Relaxed surfaces of BaSnF4 (P4/nmm)

Miller indices refer to the conventional cell with roughly a = 4.4 Å, c = 11.3 Å. A slab's termination, or an adsorbate's site, needn't be the most stable one. Unless it was free, the lattice is the bulk crystal's, which may come from another functional.

A (001) slab (2 Ba, 8 F and 2 Sn atoms), relaxed in r2SCAN:
12
Lattice="4.3295 0 0 0 4.3295 0 0 0 24.0865" pbc="T T F"
Sn 1.082 1.082 7.896
F 3.247 1.082 8.557
F 1.082 3.247 8.557
F 1.082 1.082 9.969
Ba 3.247 3.247 10.554
F 3.247 1.082 12.043
F 1.082 3.247 12.043
Ba 1.082 1.082 13.532
F 3.247 3.247 14.117
F 3.247 1.082 15.529
F 1.082 3.247 15.529
Sn 3.247 3.247 16.19
